Relaxed structures from a DFT study of an interstitial N2 molecule in amorphous In-Zn oxide (In:Zn = 2:1)

They can include metastable forms and reference structures, such as a clean host or a free molecule. Learned potentials proposed many of the starting structures, and made any amorphous part.

A periodic cell (In48N2O96Zn24), relaxed in r2SCAN:
170
Lattice="13.0532 0 0 0 13.0532 0 0 0 13.0532" pbc="T T T"
O 9.854 8.908 0.217
Zn 4.517 4.55 0.309
O 0.146 7.839 0.316
In 0.922 12.178 0.337
O 6.667 3.709 0.447
O 5.199 6.336 0.536
Zn 10.235 10.833 0.463
O 4.73 11.456 0.555
O 5.245 1 0.671
Zn 6.55 10.593 0.74
In 11.063 0.74 0.809
O 9.228 12.726 0.821
Zn 3.427 7.177 0.923
O 11.975 11.821 0.867
O 12.529 4.957 0.988
O 2.626 5.429 1.016
In 7.381 5.548 1.028
O 2.435 0.527 1.078
O 12.933 1.583 1.182
O 9.415 4.667 1.217
O 3.313 8.983 1.442
O 7.919 7.496 1.624
O 3.983 3.158 1.703
Zn 5.885 2.512 1.795
In 13.042 6.919 2.131
In 4.193 12.899 2.076
Zn 7.934 0.02 2.178
Zn 8.841 3.053 2.334
In 12.337 3.303 2.277
Zn 9.689 8.424 2.259
O 10.534 2.056 2.393
O 7.088 11.239 2.413
O 1.202 11.533 2.383
O 10.258 10.376 2.505
O 11.042 7.134 2.695
In 1.015 0.746 2.785
O 7.395 1.812 2.764
In 12.272 10.786 2.827
In 2.637 4.277 2.895
Zn 10.171 5.486 2.907
O 6.458 5.489 3.049
O 0.447 8.885 3.009
In 2.474 9.939 3.048
O 1.047 2.898 3.426
O 1.166 5.766 3.404
In 6.736 7.578 3.356
O 3.976 11.466 3.534
N 3.7 6.849 3.668
O 12.288 12.992 3.739
O 11.586 4.41 3.832
O 8.963 4.275 3.895
O 8.469 8.764 3.897
Zn 5.694 10.643 3.911
O 8.995 12.956 3.926
In 8.769 10.864 3.954
O 2.561 0.83 4.104
Zn 10.638 0.946 4.108
O 5.407 8.796 4.378
O 5.31 0.871 4.456
N 3.41 6.839 4.723
O 3.49 3.919 4.894
In 7.262 4.832 4.9
O 12.133 10.344 4.941
In 7.33 0.75 4.98
O 2.329 9.473 5.05
O 6.953 11.527 5.035
In 0.01 5.232 5.073
In 0.402 8.693 5.136
Zn 4.824 2.557 5.344
Zn 10.228 3.705 5.306
O 7.078 6.852 5.42
Zn 12.842 12.193 5.395
In 3.704 12.756 5.412
In 1.829 2.324 5.454
O 10.107 1.825 5.764
O 6.697 3.007 5.904
In 8.68 8.187 5.882
O 0.538 6.93 6.089
O 9.263 10.364 6.086
O 1.529 12.139 6.264
O 1.229 4.116 6.423
O 11.596 4.578 6.447
In 5.381 7.953 6.38
O 0.18 1.639 6.626
O 3.503 1.574 6.611
O 8.804 4.859 6.605
O 10.51 7.783 6.61
O 4.485 11.31 6.634
In 11.217 10.048 6.845
In 3.018 5.072 6.873
In 7.423 11.005 6.946
O 7.949 0.114 6.969
In 2.431 10.277 6.997
O 11.611 12.272 7.024
O 4.903 5.986 7.141
O 7.145 8.855 7.268
O 0.339 9.428 7.323
In 10.072 0.602 7.476
In 10.436 5.89 7.612
O 3.909 8.828 7.603
In 7.788 3.507 7.719
In 12.594 3.274 7.76
In 0.493 0.004 7.912
Zn 0.657 7.406 8.023
O 2.226 6.242 8.461
O 3.598 3.791 8.611
In 3.592 1.735 8.721
O 8.866 2.042 8.684
In 4.683 11.588 8.701
O 2.636 11.509 8.759
O 5.271 0.575 8.855
Zn 5.21 5.053 8.851
O 12.014 6.792 8.87
O 10.915 9.82 8.86
O 6.815 11.32 8.932
In 7.364 0.467 9.025
O 10.922 4.218 8.974
Zn 7.565 7.935 8.98
O 9.043 6.677 9.146
O 1.679 1.135 9.324
O 11.795 1.441 9.267
O 6.616 3.917 9.343
In 3.531 7.774 9.335
Zn 13.009 9.817 9.368
O 9.381 12.628 9.4
O 0.64 3.855 9.452
O 0.04 11.751 9.54
O 1.61 8.654 9.631
In 10.579 8.028 9.92
O 5.805 8.19 9.861
Zn 9.529 10.748 9.851
In 2.491 4.756 10.188
In 10.222 2.717 10.304
In 12.279 5.291 10.339
O 4.277 5.982 10.323
O 8.546 9.137 10.317
In 1.98 12.324 10.542
In 11.57 12.725 10.593
In 6.616 10.024 10.714
Zn 8.856 5.655 10.843
O 4.696 10.978 10.802
In 0.382 2.256 10.858
O 12.229 8.819 11.008
O 7.058 1.071 11.109
O 3.544 0.565 11.285
O 8.744 3.8 11.286
O 1.058 5.942 11.296
In 6.709 3.205 11.413
O 11.809 3.584 11.599
O 10.726 6.334 11.574
In 1.151 8.081 11.576
O 10.264 11.401 11.585
O 0.321 0.309 11.695
O 4.609 3.419 11.728
In 5.497 7.125 11.696
O 10.431 1.141 11.807
O 3.366 8.075 11.839
In 8.722 12.931 11.842
O 1.866 3.304 11.947
In 5.367 12.807 11.939
O 7.535 6.466 12.008
O 1.841 10.848 12.091
O 7.155 11.585 12.095
O 6.297 9.039 12.613
In 3.701 9.985 12.607
Zn 11.423 8.026 12.669
In 3.357 2.034 12.835
Zn 8.142 8.203 12.785
Zn 10.806 4.735 12.927
Zn 1.103 4.863 12.972

A periodic cell (In48N2O96Zn24), relaxed in HSE06:
170
Lattice="13.0532 0 0 0 13.0532 0 0 0 13.0532" pbc="T T T"
O 9.873 8.905 0.216
Zn 4.519 4.555 0.313
O 0.155 7.798 0.304
In 0.903 12.219 0.34
O 6.694 3.707 0.45
O 5.208 6.338 0.513
Zn 10.246 10.829 0.459
O 4.744 11.429 0.512
O 5.238 0.971 0.661
Zn 6.562 10.591 0.715
In 11.048 0.734 0.809
O 9.225 12.716 0.797
Zn 3.438 7.199 0.9
O 11.972 11.829 0.876
O 12.539 4.912 0.989
O 2.631 5.435 1.029
In 7.383 5.549 1.028
O 2.428 0.542 1.084
O 12.92 1.542 1.213
O 9.414 4.655 1.217
O 3.302 9.013 1.457
O 7.934 7.486 1.631
O 3.981 3.157 1.689
Zn 5.891 2.49 1.765
In 4.168 12.831 1.983
In 13.049 6.929 2.132
Zn 7.945 13.051 2.168
In 12.348 3.279 2.281
Zn 9.717 8.412 2.257
O 10.534 2.041 2.389
Zn 8.836 3.041 2.352
O 7.092 11.213 2.409
O 1.193 11.55 2.376
O 10.269 10.37 2.52
O 11.059 7.108 2.687
In 1.017 0.735 2.807
O 7.39 1.78 2.758
In 12.267 10.81 2.844
In 2.637 4.269 2.887
Zn 10.194 5.452 2.895
O 0.433 8.907 3.009
In 2.455 9.965 3.039
O 6.494 5.501 3.058
O 1.063 2.889 3.41
O 1.157 5.759 3.385
In 6.768 7.568 3.365
O 3.984 11.5 3.512
N 3.693 6.9 3.654
O 11.6 4.375 3.834
O 12.293 12.977 3.763
O 8.972 4.264 3.91
O 8.493 8.745 3.907
Zn 5.684 10.63 3.895
In 8.765 10.836 3.949
O 8.986 12.921 3.931
Zn 10.628 0.929 4.107
O 2.501 0.817 4.173
O 5.438 8.778 4.377
O 5.331 0.9 4.553
N 3.375 6.838 4.692
O 3.481 3.933 4.888
In 7.287 4.843 4.908
In 7.322 0.669 4.975
In 0.003 5.245 5.05
O 2.302 9.545 5.039
O 12.127 10.348 4.963
O 6.95 11.486 5.046
In 0.408 8.726 5.13
Zn 10.233 3.693 5.322
Zn 4.836 2.596 5.398
O 7.095 6.85 5.432
Zn 12.835 12.193 5.431
In 3.721 12.796 5.415
In 1.815 2.338 5.465
O 10.119 1.81 5.767
In 8.681 8.188 5.889
O 6.663 3.116 5.965
O 0.475 6.957 6.043
O 9.265 10.36 6.088
O 1.485 12.162 6.349
O 1.23 4.145 6.396
O 11.6 4.608 6.437
In 5.394 7.952 6.37
O 3.485 1.61 6.62
O 8.821 4.859 6.628
O 4.431 11.352 6.646
O 0.176 1.68 6.659
O 10.484 7.793 6.651
In 3.03 5.065 6.855
In 11.214 10.048 6.856
O 7.937 0.102 6.963
In 2.426 10.314 7.001
In 7.442 10.991 6.954
O 11.574 12.285 7.049
O 4.877 6.017 7.16
O 7.148 8.851 7.262
O 0.35 9.418 7.337
In 10.036 0.602 7.472
In 10.433 5.889 7.612
O 3.901 8.826 7.551
In 12.603 3.325 7.74
In 7.782 3.539 7.745
In 0.43 0.048 7.946
Zn 0.637 7.396 7.983
O 2.21 6.237 8.417
O 3.587 3.798 8.612
In 3.584 1.747 8.708
O 8.848 2.043 8.668
In 4.676 11.604 8.707
O 2.657 11.439 8.816
O 5.258 0.587 8.859
Zn 5.192 5.059 8.866
O 12.015 6.765 8.866
O 10.931 9.822 8.861
O 6.787 11.319 8.906
In 7.348 0.466 9.019
O 10.933 4.195 8.958
Zn 7.573 7.945 8.984
O 9.06 6.686 9.157
O 1.695 1.128 9.326
O 11.804 1.414 9.304
In 3.531 7.761 9.26
O 0.636 3.854 9.441
O 6.623 3.96 9.362
Zn 13.048 9.821 9.376
O 9.327 12.634 9.411
O 0.047 11.76 9.558
O 1.644 8.629 9.658
In 10.599 8.026 9.887
O 5.797 8.187 9.857
Zn 9.553 10.755 9.852
In 2.463 4.778 10.152
In 10.228 2.702 10.293
In 12.261 5.275 10.336
O 4.236 6.013 10.314
O 8.542 9.158 10.292
In 1.988 12.337 10.541
In 11.597 12.735 10.627
In 6.615 10.023 10.705
In 0.39 2.265 10.847
O 4.716 10.976 10.805
Zn 8.86 5.654 10.852
O 12.245 8.78 10.987
O 7.06 1.071 11.1
O 3.551 0.554 11.305
O 8.751 3.785 11.254
O 1.04 5.912 11.283
In 6.725 3.204 11.419
O 11.811 3.57 11.578
O 10.733 6.316 11.571
In 1.156 8.024 11.567
O 10.288 11.418 11.575
O 0.33 0.333 11.696
O 4.641 3.408 11.746
In 5.494 7.138 11.687
O 10.424 1.141 11.817
In 8.729 12.928 11.817
O 1.882 3.297 11.925
O 3.349 8.064 11.916
In 5.378 12.802 11.915
O 7.527 6.458 12.007
O 1.847 10.91 12.112
O 7.164 11.593 12.07
Zn 11.431 8.006 12.648
O 6.335 9.032 12.592
In 3.663 9.99 12.598
In 3.372 2.038 12.821
Zn 8.155 8.184 12.792
Zn 10.82 4.723 12.933
Zn 1.121 4.85 12.974
